Relaxed structures from a DFT study of the etch step (*Si)3Si(CH3) + H2O(g) → (*Si)3Si(OH) + CH4(g) (H2O replacing CH3) on Si(111), with one CH3 on each top Si atom

They can include metastable forms and reference structures, such as a clean host or a free molecule. Learned potentials proposed many of the starting structures, and made any amorphous part.

A slab (C9H36Si54), relaxed in r2SCAN+rVV10 with the first 27 atoms held:
99
Lattice="11.531 0 0 -5.7655 9.9861 0 0 0 27.5" pbc="T T F"
H 1.919 1.111 6
H 5.762 1.111 6
H 9.606 1.111 6
H -0.003 4.44 6
H 3.841 4.44 6
H 7.684 4.44 6
H -1.925 7.769 6
H 1.919 7.769 6
H 5.762 7.769 6
Si 1.922 1.11 7.495
Si 5.765 1.11 7.495
Si 9.609 1.11 7.495
Si 0 4.438 7.495
Si 3.844 4.438 7.495
Si 7.687 4.438 7.495
Si -1.922 7.767 7.495
Si 1.922 7.767 7.495
Si 5.766 7.767 7.495
Si 0 0 8.28
Si 3.844 0 8.28
Si 7.687 0 8.28
Si -1.922 3.329 8.28
Si 1.922 3.329 8.28
Si 5.766 3.329 8.28
Si -3.844 6.657 8.28
Si 0 6.657 8.28
Si 3.844 6.657 8.28
Si -0.001 0.001 10.629
Si 3.843 0 10.629
Si 7.687 0 10.629
Si -1.923 3.329 10.629
Si 1.921 3.329 10.629
Si 5.765 3.329 10.629
Si -3.845 6.658 10.629
Si -0.001 6.658 10.629
Si 3.843 6.658 10.629
Si 0 2.219 11.414
Si 3.843 2.219 11.414
Si 7.687 2.219 11.414
Si -1.922 5.548 11.414
Si 1.922 5.548 11.414
Si 5.765 5.548 11.414
Si -3.844 8.877 11.414
Si 0 8.877 11.414
Si 3.843 8.877 11.414
Si -0.001 2.218 13.764
Si 3.843 2.218 13.764
Si 7.687 2.218 13.764
Si -1.922 5.547 13.764
Si 1.921 5.547 13.764
Si 5.765 5.547 13.764
Si -3.844 8.876 13.764
Si -0.001 8.876 13.764
Si 3.843 8.876 13.764
Si 1.921 1.108 14.554
Si 5.765 1.108 14.554
Si 9.609 1.108 14.554
Si 0 4.437 14.554
Si 3.843 4.437 14.554
Si 7.687 4.437 14.554
Si -1.922 7.766 14.554
Si 1.922 7.766 14.554
Si 5.765 7.766 14.554
C 1.921 1.111 16.46
C 5.767 1.111 16.46
C 9.61 1.113 16.46
C 0.001 4.44 16.461
C 3.844 4.439 16.46
C 7.687 4.441 16.46
C -1.92 7.769 16.46
C 1.922 7.769 16.461
C 5.766 7.769 16.46
H 2.329 2.045 16.849
H 6.168 2.049 16.848
H 10.012 2.051 16.848
H 0.416 5.372 16.849
H 4.248 5.375 16.849
H 8.093 5.377 16.848
H -1.516 8.705 16.848
H 2.33 8.703 16.849
H 6.168 8.707 16.848
H 2.525 0.291 16.853
H 6.379 0.297 16.851
H 10.221 0.298 16.853
H 0.908 0.998 16.85
H 4.756 0.99 16.852
H 8.598 0.994 16.852
H 0.601 3.616 16.853
H 4.453 3.622 16.851
H 8.293 3.623 16.853
H -1.012 4.335 16.852
H 2.832 4.321 16.851
H 6.675 4.327 16.851
H 2.526 6.949 16.853
H -1.312 6.952 16.852
H 6.376 6.954 16.853
H 4.754 7.65 16.851
H -2.932 7.652 16.852
H 0.909 7.656 16.851

A slab (C9H38OSi54), relaxed in r2SCAN+rVV10 with the first 27 atoms held:
102
Lattice="11.531 0 0 -5.7655 9.9861 0 0 0 27.5" pbc="T T F"
H 1.919 1.111 6
H 5.762 1.111 6
H 9.606 1.111 6
H -0.003 4.44 6
H 3.841 4.44 6
H 7.684 4.44 6
H -1.925 7.769 6
H 1.919 7.769 6
H 5.762 7.769 6
Si 1.922 1.11 7.495
Si 5.765 1.11 7.495
Si 9.609 1.11 7.495
Si 0 4.438 7.495
Si 3.844 4.438 7.495
Si 7.687 4.438 7.495
Si -1.922 7.767 7.495
Si 1.922 7.767 7.495
Si 5.766 7.767 7.495
Si 0 0 8.28
Si 3.844 0 8.28
Si 7.687 0 8.28
Si -1.922 3.329 8.28
Si 1.922 3.329 8.28
Si 5.766 3.329 8.28
Si -3.844 6.657 8.28
Si 0 6.657 8.28
Si 3.844 6.657 8.28
Si 0 -0.001 10.629
Si 3.844 -0.001 10.629
Si 7.686 0 10.629
Si -1.922 3.329 10.628
Si 1.922 3.329 10.629
Si 5.766 3.328 10.628
Si -3.844 6.657 10.629
Si 0 6.658 10.629
Si 3.844 6.657 10.629
Si 0 2.219 11.411
Si 3.845 2.218 11.413
Si 7.688 2.219 11.414
Si -1.921 5.548 11.415
Si 1.922 5.548 11.414
Si 5.765 5.547 11.414
Si -3.843 8.875 11.413
Si 0 8.876 11.416
Si 3.844 8.876 11.414
Si -0.004 2.22 13.761
Si 3.846 2.217 13.763
Si 7.685 2.218 13.763
Si 1.922 5.547 13.764
Si 5.766 5.546 13.765
Si -1.923 5.551 13.765
Si -3.843 8.873 13.763
Si -0.001 8.877 13.766
Si 3.843 8.875 13.764
Si 1.92 1.11 14.542
Si 5.767 1.107 14.56
Si 9.608 1.108 14.552
Si 0 4.438 14.553
Si 3.844 4.436 14.554
Si 7.689 4.437 14.554
Si -1.921 7.768 14.564
Si 1.921 7.766 14.556
Si 5.766 7.766 14.554
C 1.933 1.097 16.451
C 5.783 1.107 16.463
C 9.617 1.108 16.46
C 0.004 4.434 16.46
C 3.842 4.429 16.462
C 7.691 4.435 16.461
C -1.921 7.762 16.468
C 1.925 7.764 16.462
C 5.766 7.76 16.461
H 2.533 0.258 16.808
H 6.401 0.293 16.845
H 10.215 0.28 16.844
H 0.921 0.994 16.848
H 2.366 2.022 16.838
H 6.189 2.044 16.849
H 10.037 2.038 16.847
H 0.609 3.611 16.845
H 4.43 3.596 16.85
H 8.292 3.611 16.848
H 2.825 4.335 16.847
H 2.52 6.935 16.849
H 6.365 6.934 16.848
H 4.752 7.653 16.85
H 4.784 0.978 16.881
H 8.605 1.005 16.855
H -1.008 4.32 16.852
H 6.678 4.325 16.853
H 0.414 5.366 16.851
H 4.266 5.354 16.856
H 8.104 5.367 16.852
H -1.317 6.937 16.851
H -2.933 7.644 16.859
H 0.912 7.666 16.856
H -1.517 8.689 16.877
H 2.348 8.692 16.852
H 6.182 8.689 16.856
H 2.797 0.796 18.905
O 3.555 0.289 19.209
H 3.602 0.454 20.154

A slab (C9H38OSi54), relaxed in r2SCAN+rVV10 with the first 27 atoms held:
102
Lattice="11.531 0 0 -5.7655 9.9861 0 0 0 27.5" pbc="T T F"
H 1.919 1.111 6
H 5.762 1.111 6
H 9.606 1.111 6
H -0.003 4.44 6
H 3.841 4.44 6
H 7.684 4.44 6
H -1.925 7.769 6
H 1.919 7.769 6
H 5.762 7.769 6
Si 1.922 1.11 7.495
Si 5.765 1.11 7.495
Si 9.609 1.11 7.495
Si 0 4.438 7.495
Si 3.844 4.438 7.495
Si 7.687 4.438 7.495
Si -1.922 7.767 7.495
Si 1.922 7.767 7.495
Si 5.766 7.767 7.495
Si 0 0 8.28
Si 3.844 0 8.28
Si 7.687 0 8.28
Si -1.922 3.329 8.28
Si 1.922 3.329 8.28
Si 5.766 3.329 8.28
Si -3.844 6.657 8.28
Si 0 6.657 8.28
Si 3.844 6.657 8.28
Si 0 0 10.629
Si 3.843 0 10.629
Si 7.686 -0.001 10.629
Si -1.923 3.328 10.629
Si 1.922 3.329 10.629
Si 5.765 3.328 10.629
Si -3.845 6.658 10.629
Si 0 6.658 10.629
Si 3.842 6.657 10.629
Si 0.001 2.219 11.413
Si 3.844 2.219 11.415
Si 7.687 2.218 11.414
Si -1.922 5.548 11.413
Si 1.921 5.548 11.416
Si 5.765 5.547 11.412
Si -3.843 8.877 11.414
Si 0 8.877 11.416
Si 3.844 8.876 11.414
Si 0.003 2.219 13.763
Si 3.847 2.218 13.765
Si 7.687 2.217 13.764
Si 1.922 5.549 13.766
Si 5.763 5.549 13.762
Si -1.919 5.55 13.763
Si -3.842 8.877 13.764
Si 0.001 8.88 13.766
Si 3.844 8.874 13.763
Si 9.613 1.107 14.549
Si 7.688 4.439 14.543
Si 1.925 1.109 14.555
Si 5.767 1.11 14.564
Si 0.001 4.437 14.555
Si 3.844 4.437 14.556
Si -1.92 7.768 14.555
Si 1.922 7.768 14.557
Si 5.768 7.766 14.553
C 1.921 1.108 16.461
C 5.757 1.11 16.468
C 9.615 1.113 16.457
C -0.006 4.438 16.462
C 3.84 4.439 16.462
C 7.678 4.427 16.453
C -1.925 7.763 16.461
C 1.922 7.775 16.463
C 5.768 7.764 16.459
H 1.317 0.286 16.849
H 10.629 0.999 16.846
H 9.208 2.053 16.832
H 7.068 3.597 16.815
H 8.695 4.31 16.836
H -0.423 5.37 16.849
H 3.437 5.376 16.85
H -2.529 6.941 16.848
H 6.781 7.649 16.849
H 1.516 8.711 16.85
H 5.363 8.699 16.85
H 5.172 0.273 16.853
H 9.002 0.303 16.855
H 2.932 0.997 16.855
H 6.763 1.03 16.882
H 1.51 2.041 16.85
H 5.318 2.029 16.86
H -0.605 3.612 16.851
H 3.229 3.623 16.851
H 1.006 4.333 16.857
H 4.849 4.317 16.858
H 7.267 5.356 16.853
H 5.161 6.945 16.85
H 1.315 6.957 16.857
H -0.913 7.652 16.855
H 2.934 7.659 16.855
H -2.336 8.695 16.853
H 7.925 3.201 18.774
H 8.656 1.991 19.327
O 7.788 2.4 19.29

A slab (C9H38OSi54), relaxed in r2SCAN+rVV10 with the first 27 atoms held:
102
Lattice="11.531 0 0 -5.7655 9.9861 0 0 0 27.5" pbc="T T F"
H 1.919 1.111 6
H 5.762 1.111 6
H 9.606 1.111 6
H -0.003 4.44 6
H 3.841 4.44 6
H 7.684 4.44 6
H -1.925 7.769 6
H 1.919 7.769 6
H 5.762 7.769 6
Si 1.922 1.11 7.495
Si 5.765 1.11 7.495
Si 9.609 1.11 7.495
Si 0 4.438 7.495
Si 3.844 4.438 7.495
Si 7.687 4.438 7.495
Si -1.922 7.767 7.495
Si 1.922 7.767 7.495
Si 5.766 7.767 7.495
Si 0 0 8.28
Si 3.844 0 8.28
Si 7.687 0 8.28
Si -1.922 3.329 8.28
Si 1.922 3.329 8.28
Si 5.766 3.329 8.28
Si -3.844 6.657 8.28
Si 0 6.657 8.28
Si 3.844 6.657 8.28
Si 3.843 0.001 10.629
Si 7.687 0 10.629
Si 11.53 -0.001 10.629
Si -1.923 3.329 10.629
Si 1.922 3.328 10.629
Si 5.764 3.329 10.629
Si -3.845 6.659 10.628
Si 0 6.658 10.629
Si 3.844 6.658 10.629
Si 0 2.218 11.413
Si 3.844 2.219 11.416
Si 7.687 2.219 11.414
Si -1.922 5.549 11.411
Si 1.923 5.547 11.413
Si 5.766 5.548 11.414
Si -3.844 8.877 11.415
Si 0 8.877 11.414
Si 3.843 8.876 11.415
Si 0 2.216 13.763
Si 3.842 2.219 13.766
Si 7.686 2.218 13.764
Si -1.927 5.55 13.76
Si 1.924 5.546 13.763
Si 5.763 5.548 13.763
Si -3.846 8.881 13.766
Si 0 8.877 13.765
Si 3.843 8.875 13.766
Si -0.003 4.439 14.54
Si 1.922 1.112 14.563
Si 5.764 1.109 14.556
Si 9.608 1.109 14.555
Si 3.845 4.436 14.56
Si 7.686 4.438 14.553
Si -1.923 7.768 14.552
Si 1.921 7.764 14.555
Si 5.766 7.766 14.555
C 0.009 4.43 16.448
C 1.921 1.109 16.468
C 5.768 1.109 16.463
C 9.609 1.106 16.461
C 3.863 4.436 16.463
C 7.696 4.439 16.459
C -1.918 7.765 16.459
C 1.922 7.757 16.462
C 5.769 7.767 16.462
H 0.614 3.597 16.811
H 4.491 3.629 16.844
H 8.302 3.618 16.846
H -1.002 4.321 16.846
H 0.434 5.361 16.83
H 4.257 5.378 16.849
H 8.108 5.373 16.846
H -1.31 6.945 16.845
H 2.525 6.933 16.848
H -1.511 8.7 16.849
H 2.531 0.29 16.854
H 6.366 0.282 16.851
H 10.214 0.285 16.85
H 0.91 0.983 16.858
H 4.755 1.007 16.856
H 8.596 0.993 16.851
H 2.318 2.04 16.875
H 6.187 2.038 16.852
H 10.019 2.038 16.855
H 2.866 4.295 16.882
H 6.686 4.328 16.856
H 6.375 6.947 16.851
H -2.929 7.649 16.853
H 0.908 7.644 16.851
H 4.758 7.651 16.854
H 2.331 8.688 16.857
H 6.177 8.701 16.85
H 0.901 4.222 18.892
O 1.628 3.689 19.229
H 1.721 3.952 20.148

A slab (C8H34OSi54), relaxed in r2SCAN+rVV10 with the first 27 atoms held:
97
Lattice="11.531 0 0 -5.7655 9.9861 0 0 0 27.5" pbc="T T F"
H 1.919 1.111 6
H 5.762 1.111 6
H 9.606 1.111 6
H -0.003 4.44 6
H 3.841 4.44 6
H 7.684 4.44 6
H -1.925 7.769 6
H 1.919 7.769 6
H 5.762 7.769 6
Si 1.922 1.11 7.495
Si 5.765 1.11 7.495
Si 9.609 1.11 7.495
Si 0 4.438 7.495
Si 3.844 4.438 7.495
Si 7.687 4.438 7.495
Si -1.922 7.767 7.495
Si 1.922 7.767 7.495
Si 5.766 7.767 7.495
Si 0 0 8.28
Si 3.844 0 8.28
Si 7.687 0 8.28
Si -1.922 3.329 8.28
Si 1.922 3.329 8.28
Si 5.766 3.329 8.28
Si -3.844 6.657 8.28
Si 0 6.657 8.28
Si 3.844 6.657 8.28
Si 0 0.002 10.63
Si 3.842 -0.001 10.63
Si 7.685 0 10.629
Si -1.923 3.329 10.63
Si 1.919 3.329 10.627
Si 5.767 3.327 10.627
Si -3.84 6.66 10.629
Si -0.002 6.658 10.63
Si 3.844 6.66 10.626
Si -0.001 2.22 11.417
Si 3.843 2.221 11.408
Si 7.688 2.218 11.416
Si -1.921 5.546 11.421
Si 1.925 5.548 11.407
Si 5.767 5.548 11.401
Si -3.845 8.878 11.421
Si -0.001 8.876 11.419
Si 3.843 8.878 11.413
Si 5.775 5.548 13.749
Si 0.002 2.219 13.768
Si 3.845 2.201 13.757
Si 7.686 2.215 13.766
Si -1.92 5.544 13.774
Si 1.921 5.545 13.756
Si -3.844 8.878 13.775
Si -0.001 8.874 13.771
Si 3.841 8.876 13.763
Si 3.854 4.424 14.519
Si 5.762 7.762 14.548
Si 1.921 1.112 14.565
Si 5.765 1.107 14.561
Si 9.611 1.108 14.555
Si 0.008 4.438 14.558
Si 7.688 4.433 14.555
Si -1.924 7.763 14.563
Si 1.923 7.761 14.553
O 3.877 4.329 16.202
C 1.937 1.148 16.469
C 5.726 1.134 16.461
C 9.613 1.103 16.461
C 7.668 4.428 16.459
C 0.073 4.466 16.457
C 5.735 7.716 16.454
C -1.937 7.765 16.469
C 1.92 7.754 16.462
H 4.136 5.138 16.651
H 10.217 0.281 16.848
H 4.724 0.904 16.825
H 2.397 2.073 16.824
H 5.987 2.126 16.834
H 0.854 3.795 16.821
H 6.652 4.276 16.83
H 0.311 5.468 16.814
H 6.375 6.919 16.836
H 4.721 7.547 16.824
H -2.956 7.677 16.849
H 0.9 7.715 16.848
H 2.506 0.309 16.872
H 6.419 0.406 16.886
H 8.601 0.994 16.854
H 0.924 1.092 16.87
H 10.027 2.034 16.853
H 8.292 3.623 16.852
H -0.879 4.168 16.899
H 8.045 5.37 16.86
H -1.358 6.93 16.867
H 2.453 6.884 16.853
H -1.511 8.689 16.862
H 2.395 8.652 16.86
H 6.087 8.659 16.879

A slab (C8H34OSi54), relaxed in r2SCAN+rVV10 with the first 27 atoms held:
97
Lattice="11.531 0 0 -5.7655 9.9861 0 0 0 27.5" pbc="T T F"
H 1.919 1.111 6
H 5.762 1.111 6
H 9.606 1.111 6
H -0.003 4.44 6
H 3.841 4.44 6
H 7.684 4.44 6
H -1.925 7.769 6
H 1.919 7.769 6
H 5.762 7.769 6
Si 1.922 1.11 7.496
Si 5.766 1.11 7.496
Si 9.609 1.11 7.496
Si 0 4.438 7.496
Si 3.844 4.438 7.496
Si 7.687 4.438 7.496
Si -1.922 7.767 7.496
Si 1.922 7.767 7.496
Si 5.766 7.767 7.496
Si 0 0 8.28
Si 3.844 0 8.28
Si 7.687 0 8.28
Si -1.922 3.329 8.28
Si 1.922 3.329 8.28
Si 5.766 3.329 8.28
Si -3.844 6.658 8.28
Si 0 6.658 8.28
Si 3.844 6.658 8.28
Si 0 0.001 10.63
Si 7.687 0 10.63
Si -1.922 3.331 10.629
Si 1.919 3.328 10.627
Si 5.767 3.327 10.626
Si -3.843 6.659 10.63
Si -0.002 6.66 10.63
Si 3.844 6.66 10.627
Si -1.923 9.982 10.629
Si -0.002 2.22 11.417
Si 3.843 2.218 11.402
Si 7.689 2.219 11.413
Si -1.922 5.549 11.42
Si 1.924 5.548 11.406
Si 5.765 5.545 11.408
Si -3.846 8.877 11.421
Si 0.002 8.878 11.422
Si 3.845 8.877 11.417
Si 3.839 2.21 13.749
Si -0.002 2.221 13.767
Si 7.688 2.22 13.763
Si -1.924 5.549 13.772
Si 5.763 5.549 13.757
Si 1.905 5.556 13.754
Si -3.849 8.877 13.774
Si 0.001 8.874 13.775
Si 3.842 8.874 13.767
Si 5.763 1.114 14.548
Si 3.825 4.437 14.517
Si 1.919 1.111 14.556
Si 9.608 1.107 14.555
Si -0.001 4.439 14.56
Si 7.683 4.439 14.553
Si -1.925 7.769 14.563
Si 1.925 7.766 14.564
Si 5.762 7.76 14.559
O 3.725 4.469 16.2
C 1.925 1.138 16.461
C 9.602 1.104 16.461
C 5.738 1.164 16.454
C 7.686 4.449 16.461
C 0.055 4.465 16.458
C 1.949 7.733 16.468
C 5.754 7.692 16.458
C -1.919 7.788 16.469
H 4.335 3.883 16.655
H 4.726 1.019 16.836
H 8.588 0.991 16.847
H 2.32 2.088 16.826
H 6.107 2.125 16.821
H 0.816 3.777 16.826
H 8.155 5.358 16.842
H 0.319 5.461 16.817
H 2.513 6.868 16.822
H 6.494 6.975 16.815
H 4.779 7.365 16.823
H -1.486 8.716 16.845
H 2.538 0.33 16.865
H 10.203 0.281 16.851
H 6.371 0.384 16.881
H 0.914 1.021 16.854
H 10.012 2.036 16.856
H 8.239 3.596 16.858
H -0.908 4.191 16.894
H 6.67 4.412 16.86
H -1.333 6.959 16.869
H -2.932 7.706 16.865
H 0.937 7.668 16.871
H 2.415 8.635 16.869
H 5.985 8.664 16.898

A slab (C8H34OSi54), relaxed in r2SCAN+rVV10 with the first 27 atoms held:
97
Lattice="11.531 0 0 -5.7655 9.9861 0 0 0 27.5" pbc="T T F"
H 1.919 1.111 6
H 5.762 1.111 6
H 9.606 1.111 6
H -0.003 4.44 6
H 3.841 4.44 6
H 7.684 4.44 6
H -1.925 7.769 6
H 1.919 7.769 6
H 5.762 7.769 6
Si 1.922 1.11 7.495
Si 5.765 1.11 7.495
Si 9.609 1.11 7.495
Si 0 4.438 7.495
Si 3.844 4.438 7.495
Si 7.687 4.438 7.495
Si -1.922 7.767 7.495
Si 1.922 7.767 7.495
Si 5.766 7.767 7.495
Si 0 0 8.28
Si 3.844 0 8.28
Si 7.687 0 8.28
Si -1.922 3.329 8.28
Si 1.922 3.329 8.28
Si 5.766 3.329 8.28
Si -3.844 6.657 8.28
Si 0 6.657 8.28
Si 3.844 6.657 8.28
Si 0.001 -0.001 10.629
Si 7.688 0 10.63
Si 1.919 3.328 10.626
Si 5.765 3.327 10.627
Si 9.608 3.329 10.63
Si -3.842 6.658 10.63
Si -0.004 6.661 10.63
Si 3.843 6.66 10.627
Si -1.922 9.985 10.63
Si -0.001 2.218 11.414
Si 3.841 2.221 11.409
Si 7.687 2.218 11.416
Si -1.921 5.546 11.421
Si 1.921 5.548 11.403
Si 5.765 5.547 11.405
Si -3.843 8.876 11.42
Si 0.001 8.879 11.421
Si 3.845 8.878 11.417
Si -0.001 2.217 13.763
Si 3.846 2.219 13.759
Si 7.685 2.22 13.766
Si -1.924 5.547 13.774
Si 1.916 5.553 13.75
Si 5.781 5.557 13.752
Si -3.842 8.877 13.773
Si 0.003 8.879 13.773
Si 3.846 8.875 13.767
Si 0.005 4.437 14.548
Si 3.855 4.454 14.518
Si 1.924 1.111 14.552
Si 5.763 1.114 14.559
Si 9.608 1.109 14.555
Si 7.686 4.435 14.563
Si -1.917 7.767 14.562
Si 1.926 7.766 14.557
Si 5.767 7.765 14.56
O 3.943 4.53 16.199
C 1.928 1.103 16.461
C 9.606 1.121 16.46
C 5.715 1.156 16.459
C 0.06 4.439 16.455
C 7.648 4.436 16.466
C 1.95 7.75 16.461
C 5.761 7.703 16.458
C -1.9 7.761 16.469
H 3.153 4.242 16.664
H 2.501 0.258 16.844
H 4.718 0.902 16.82
H 8.594 1.007 16.85
H 10.008 2.061 16.843
H 5.95 2.158 16.822
H 0.713 3.645 16.824
H 6.618 4.372 16.823
H 0.436 5.392 16.832
H -1.316 6.92 16.848
H 2.574 6.931 16.825
H 6.513 6.999 16.817
H 4.794 7.357 16.824
H 10.213 0.307 16.858
H 6.423 0.45 16.896
H 0.913 1.027 16.853
H 2.378 2.014 16.862
H 8.206 3.59 16.87
H -0.931 4.276 16.882
H 8.09 5.351 16.865
H 0.945 7.625 16.867
H -2.91 7.676 16.872
H -1.457 8.679 16.858
H 2.358 8.683 16.853
H 5.975 8.68 16.893
